Relaxed structures from a DFT study of an O vacancy near the interface of amorphous Al2O3 on bixbyite In2O3(001)

They can include metastable forms and reference structures, such as a clean host or a free molecule. Learned potentials proposed many of the starting structures, and made any amorphous part.

A reaction's end (Al44H2In48O137), relaxed in HSE06:
231
Lattice="10.1571 0 0 0 10.1571 0 0 0 26.5713" pbc="T T T"
O 6.429 3.977 0.21
O 1.925 4.52 0.273
O 3.847 9.465 0.369
In 2.637 7.769 0.95
In 7.858 2.683 1.131
In 0.057 4.959 1.072
In 0.193 9.841 1.081
In 2.681 2.795 1.243
In 7.596 7.758 1.151
In 5.263 0.563 1.261
In 5.324 5.433 1.26
O 9.291 1.244 2.106
O 1.166 6.434 2.142
O 6.296 9.091 2.136
O 4.167 4.041 2.244
O 3.981 6.791 2.32
O 1.692 9.167 2.42
O 8.73 4.136 2.48
O 6.773 6.341 2.524
O 9.056 8.667 2.476
O 3.639 1.341 2.557
O 6.477 1.721 2.635
O 1.353 3.63 2.688
In 7.806 0.124 3.333
In 2.632 5.243 3.314
In 9.965 2.673 3.688
In 0.465 7.761 3.654
In 5.505 7.759 3.666
In 4.897 2.681 3.764
In 2.651 0.152 3.996
In 7.779 5.224 4.057
O 1.338 1.698 4.838
O 6.432 3.678 4.823
O 9.096 6.804 4.802
O 3.996 8.723 4.754
O 8.736 1.271 4.868
O 3.646 4.138 4.912
O 1.718 6.359 4.877
O 6.778 9.184 4.855
O 6.311 6.437 5.232
O 1.245 9.108 5.21
O 4.089 1.332 5.279
O 9.194 4.034 5.256
In 0.149 0.495 6.223
In 2.68 2.703 6.226
In 7.77 2.695 6.227
In 5.213 4.897 6.236
In 0.151 5.583 6.22
In 2.667 7.774 6.213
In 7.748 7.776 6.208
In 5.223 9.966 6.207
O 6.339 1.358 7.175
O 1.266 4.048 7.201
O 4.094 6.438 7.193
O 9.178 9.118 7.171
O 8.731 6.363 7.549
O 3.642 9.199 7.54
O 1.715 1.279 7.583
O 9.116 1.724 7.634
O 6.795 4.125 7.551
O 1.333 6.813 7.641
O 6.407 8.752 7.619
O 4.025 3.664 7.67
In 7.755 0.163 8.395
In 2.683 5.243 8.426
In 4.866 7.791 8.745
In 0.502 2.699 8.756
In 5.575 2.705 8.766
In 9.952 7.786 8.754
In 2.682 0.163 9.101
In 7.773 5.247 9.083
O 6.422 6.826 9.833
O 6.799 1.288 9.924
O 4.025 1.727 9.918
O 9.125 3.669 9.852
O 1.334 8.757 9.882
O 8.731 9.212 9.926
O 1.718 4.125 9.969
O 3.642 6.384 9.954
O 6.377 4.067 10.29
O 9.2 6.435 10.319
O 4.093 9.153 10.307
O 1.262 1.362 10.351
In 5.209 0.533 11.309
In 2.695 2.685 11.328
In 7.795 2.714 11.259
In 0.154 4.884 11.284
In 5.26 5.609 11.269
In 2.695 7.819 11.29
In 7.739 7.792 11.274
In 0.129 9.992 11.296
O 4.146 4.04 12.153
O 6.305 9.142 12.212
O 1.255 6.426 12.332
O 9.181 1.367 12.359
O 6.434 1.818 12.608
O 8.771 4.119 12.609
O 6.812 6.363 12.601
O 9.114 8.766 12.635
O 1.695 9.185 12.649
O 1.383 3.656 12.732
O 4.045 6.875 12.672
O 3.647 1.317 12.828
In 7.679 0.133 13.419
In 2.753 5.27 13.376
In 4.952 2.748 13.832
In 0.423 7.735 13.788
In 10.014 2.725 13.876
In 5.536 7.728 13.918
In 7.905 5.3 14.136
In 2.591 0.064 14.25
O 3.931 4.321 14.796
O 8.956 6.965 14.858
O 6.997 8.939 14.857
O 1.075 1.395 15.018
O 4.193 9.056 14.964
O 6.76 3.569 15.073
O 8.692 1.105 15.187
O 5.838 1.256 15.168
O 2.145 6.282 15.232
O 9.401 4.169 15.281
O 6.191 6.156 15.279
O 1.153 8.883 15.434
Al 7.285 2.002 15.791
Al 8.003 8.033 15.916
Al 10.151 0.141 16.026
Al 4.804 0.161 16.039
O 3.364 1.177 16.206
Al 6.054 4.715 16.248
Al 3.122 4.962 16.265
O 1.681 3.879 16.364
Al 1.936 2.095 16.684
Al 0.112 4.739 16.685
Al 1.728 7.313 16.662
O 9.164 9.013 16.869
O 4.653 4.077 17.131
O 0.194 6.467 17.224
O 0.662 1.031 17.44
O 7.486 4.833 17.405
O 7.092 7.611 17.367
O 5.627 9.95 17.527
O 7.318 2.068 17.558
O 3.043 6.226 17.573
O 1.436 8.517 18.059
O 9.804 3.794 18.192
Al 9.826 8.049 18.311
O 2.415 2.739 18.445
Al 7.486 6.27 18.398
Al 8.027 3.442 18.49
Al 5.891 8.392 18.489
Al 4.122 3.199 18.555
Al 6.509 0.856 18.705
O 4.202 8.149 18.938
Al 0.859 0.483 19.09
O 5.982 6.481 19.238
Al 3.794 6.359 19.298
O 4.986 1.817 19.387
Al 0.985 3.446 19.392
O 8.803 6.906 19.431
Al 2.603 8.616 19.376
O 6.839 9.43 19.567
O 9.726 9.477 19.562
O 2.497 0.17 19.744
O 6.864 3.913 19.728
O 4.182 4.561 19.667
O 7.69 1.481 20.034
H 0.611 1.846 19.99
O 2.239 7.116 20.196
H 9.453 3.414 20.345
O 1.751 4.584 20.456
Al 5.907 5.302 20.639
Al 8.261 9.876 20.626
Al 3.915 0.956 20.773
Al 6.406 2.572 20.916
O 4.43 6.368 21.179
Al 8.563 6.787 21.257
Al 3.564 4.132 21.358
O 3.053 2.38 21.53
Al 9.134 2.432 21.612
Al 1.672 6.066 21.582
O 5.499 1.204 21.737
O 7.282 5.703 21.709
O 5.357 3.943 21.781
O 7.919 8.41 21.785
O 3.709 9.478 21.789
O 9.232 0.647 21.925
O 10.051 6.112 21.987
O 7.6 2.91 22.203
Al 3.997 7.713 22.22
O 0.123 3.341 22.646
O 2.553 4.636 22.759
O 2.382 7.307 22.805
Al 1.827 2.841 22.882
O 1.494 0.975 23.002
Al 6.845 4.234 23.134
Al 2.938 0.003 23.218
Al 6.933 8.343 23.326
Al 10.136 0.124 23.37
Al 9.934 4.975 23.411
Al 5.713 1.224 23.484
O 5.216 7.785 23.52
O 0.104 8.615 23.937
O 6.91 10.069 23.962
O 4.108 0.912 24.15
O 6.083 2.769 24.208
O 8.388 4.721 24.151
O 6.091 5.442 24.17
O 7.946 7.44 24.423
Al 1.744 7.69 24.493
O 0.851 5.872 24.552
O 2.518 9.316 24.65
O 1.705 3.131 24.658
O 9.466 1.076 24.767
Al 4.816 6.385 24.924
Al 2.337 4.872 25.16
Al 7.48 5.877 25.227
Al 7.913 0.374 25.381
O 4.124 4.615 25.417
O 3.111 6.806 25.427
Al 9.446 7.828 25.393
Al 0.462 2.251 25.578
Al 5.232 3.256 25.654
Al 3.206 0.453 25.762
O 6.027 6.741 26.301
O 0.866 8.092 26.32
O 8.603 9.178 26.322
O 1.561 1.15 26.539
O 6.917 1.174 26.524
O 4.18 1.988 26.464
O 8.778 6.375 26.524
O 9.57 3.219 26.559

A reaction's end (Al44In48O137), relaxed in HSE06:
229
Lattice="10.1571 0 0 0 10.1571 0 0 0 26.5713" pbc="T T T"
O 9.554 3.223 0.004
O 6.42 3.981 0.184
O 1.923 4.475 0.226
O 3.858 9.489 0.362
In 2.67 7.778 0.95
In 7.85 2.684 1.132
In 0.078 4.944 1.087
In 7.605 7.757 1.144
In 0.202 9.837 1.075
In 2.701 2.795 1.238
In 5.279 0.571 1.254
In 5.352 5.438 1.278
O 9.304 1.238 2.104
O 1.192 6.428 2.137
O 6.308 9.093 2.133
O 4.177 4.049 2.242
O 4.001 6.797 2.33
O 1.706 9.171 2.414
O 8.729 4.131 2.489
O 6.793 6.347 2.53
O 9.069 8.662 2.473
O 3.652 1.347 2.553
O 6.485 1.727 2.636
O 1.359 3.637 2.676
In 7.819 0.123 3.331
In 2.645 5.246 3.322
In 0.477 7.759 3.65
In 9.971 2.675 3.687
In 5.518 7.768 3.673
In 4.905 2.684 3.769
In 2.658 0.157 3.996
In 7.789 5.227 4.068
O 1.345 1.705 4.838
O 6.436 3.683 4.83
O 9.105 6.809 4.806
O 4.002 8.729 4.759
O 8.741 1.275 4.869
O 3.652 4.139 4.914
O 1.724 6.363 4.879
O 6.786 9.19 4.857
O 6.318 6.44 5.237
O 1.25 9.114 5.206
O 4.094 1.336 5.28
O 9.202 4.036 5.263
In 0.152 0.499 6.226
In 2.684 2.707 6.234
In 7.774 2.698 6.234
In 5.217 4.902 6.246
In 0.155 5.589 6.228
In 2.67 7.781 6.218
In 7.753 7.782 6.215
In 5.226 9.97 6.213
O 6.34 1.364 7.184
O 1.269 4.053 7.21
O 4.094 6.442 7.199
O 9.181 9.124 7.176
O 3.642 9.207 7.545
O 1.715 1.285 7.587
O 9.118 1.73 7.639
O 6.797 4.128 7.56
O 8.732 6.366 7.556
O 1.334 6.82 7.644
O 6.407 8.757 7.623
O 4.027 3.669 7.676
In 7.754 0.171 8.405
In 2.682 5.248 8.438
In 0.499 2.707 8.768
In 5.574 2.71 8.781
In 4.863 7.797 8.754
In 9.95 7.79 8.763
In 2.68 0.17 9.11
In 7.771 5.25 9.095
O 6.416 6.829 9.836
O 6.795 1.293 9.941
O 4.02 1.734 9.932
O 9.118 3.669 9.873
O 1.33 8.764 9.889
O 8.727 9.217 9.929
O 1.711 4.131 9.982
O 3.636 6.392 9.961
O 6.374 4.072 10.303
O 9.195 6.438 10.328
O 4.089 9.159 10.315
O 1.256 1.368 10.355
In 5.199 0.539 11.327
In 2.684 2.689 11.347
In 7.786 2.72 11.287
In 0.143 4.885 11.305
In 5.252 5.613 11.281
In 2.686 7.828 11.303
In 7.727 7.798 11.276
In 0.122 10.005 11.303
O 4.138 4.045 12.165
O 6.296 9.148 12.226
O 1.239 6.434 12.347
O 9.178 1.377 12.38
O 6.423 1.819 12.636
O 8.762 4.126 12.644
O 6.805 6.373 12.602
O 9.098 8.778 12.628
O 1.359 3.655 12.747
O 4.034 6.88 12.681
O 1.685 9.197 12.656
O 3.627 1.312 12.844
In 7.68 0.136 13.433
In 2.741 5.275 13.382
In 0.393 7.755 13.787
In 4.924 2.735 13.86
In 10.002 2.733 13.924
In 5.527 7.748 13.926
In 7.885 5.314 14.154
In 2.569 0.061 14.283
O 3.828 4.247 14.806
O 8.923 6.989 14.86
O 6.99 8.959 14.877
O 4.18 9.054 14.981
O 1.065 1.404 15.077
O 6.728 3.578 15.091
O 8.682 1.124 15.205
O 5.811 1.254 15.214
O 2.15 6.271 15.246
O 9.35 4.154 15.349
O 6.132 6.152 15.254
O 1.107 8.896 15.427
Al 7.264 2.01 15.792
Al 8.003 8.068 15.947
Al 4.789 0.138 16.085
Al 10.15 0.168 16.094
O 3.347 1.153 16.249
Al 6.043 4.747 16.258
Al 3.062 4.921 16.28
O 1.613 3.854 16.424
Al 1.928 2.078 16.734
Al 0.066 4.746 16.746
Al 1.674 7.277 16.665
O 9.146 9.053 16.919
O 4.644 4.095 17.115
O 0.118 6.481 17.2
O 7.47 4.883 17.411
O 7.063 7.617 17.366
O 0.647 1.066 17.533
O 7.311 2.068 17.564
O 2.874 6.122 17.629
O 5.579 9.911 17.593
O 1.473 8.485 18.006
Al 8 3.478 18.431
O 9.77 3.898 18.351
Al 7.593 6.335 18.409
Al 9.88 8.146 18.356
O 2.472 2.761 18.473
Al 4.182 3.214 18.558
Al 5.862 8.317 18.586
Al 6.523 0.834 18.712
O 4.148 8.014 18.987
Al 0.755 0.787 19.308
Al 2.587 8.717 19.344
O 5.039 1.835 19.394
Al 1.083 3.491 19.428
Al 3.386 6.24 19.378
O 6.218 6.614 19.416
O 8.905 6.97 19.45
O 4.3 4.585 19.643
O 6.839 9.444 19.598
O 9.765 9.552 19.601
O 6.928 3.916 19.733
O 2.464 0.266 19.773
O 7.775 1.485 20.06
O 1.901 4.828 20.277
O 2.105 7.304 20.274
Al 5.933 5.323 20.602
Al 8.269 9.82 20.65
Al 3.926 1.013 20.773
Al 6.451 2.585 20.92
O 4.279 6.272 21.209
Al 8.567 6.778 21.252
Al 3.652 4.256 21.391
Al 9.188 2.257 21.461
O 3.083 2.479 21.49
Al 1.666 6.161 21.622
O 5.524 1.229 21.735
O 7.303 5.679 21.74
O 5.42 3.957 21.786
O 7.906 8.373 21.793
O 3.743 9.499 21.785
O 9.202 0.544 21.988
O 10.057 6.113 21.984
O 7.723 2.934 22.12
Al 3.989 7.722 22.198
O 0.132 3.375 22.361
O 2.476 4.673 22.701
Al 1.795 2.852 22.776
O 2.397 7.354 22.85
O 1.502 0.98 22.952
Al 6.937 4.237 23.09
Al 2.943 0.004 23.209
Al 6.945 8.304 23.335
Al 0.008 0.103 23.4
Al 9.984 4.933 23.37
Al 5.731 1.201 23.48
O 5.23 7.728 23.482
O 0.119 8.6 23.958
O 6.901 10.03 23.975
O 4.111 0.932 24.131
O 8.454 4.683 24.146
O 6.158 2.737 24.18
O 6.14 5.385 24.191
O 7.96 7.404 24.432
O 1.544 3.193 24.541
O 0.851 5.899 24.542
Al 1.762 7.709 24.531
O 2.511 9.352 24.657
O 9.476 1.068 24.776
Al 4.833 6.345 24.899
Al 2.305 4.873 25.119
Al 7.52 5.829 25.234
O 4.088 4.58 25.269
Al 7.92 0.353 25.378
Al 9.464 7.792 25.394
O 3.138 6.814 25.451
Al 0.439 2.271 25.58
Al 5.249 3.275 25.583
Al 3.222 0.481 25.755
O 6.027 6.719 26.296
O 0.885 8.091 26.33
O 8.618 9.156 26.315
O 4.203 2.01 26.439
O 1.581 1.192 26.515
O 6.94 1.156 26.533
O 8.796 6.353 26.537
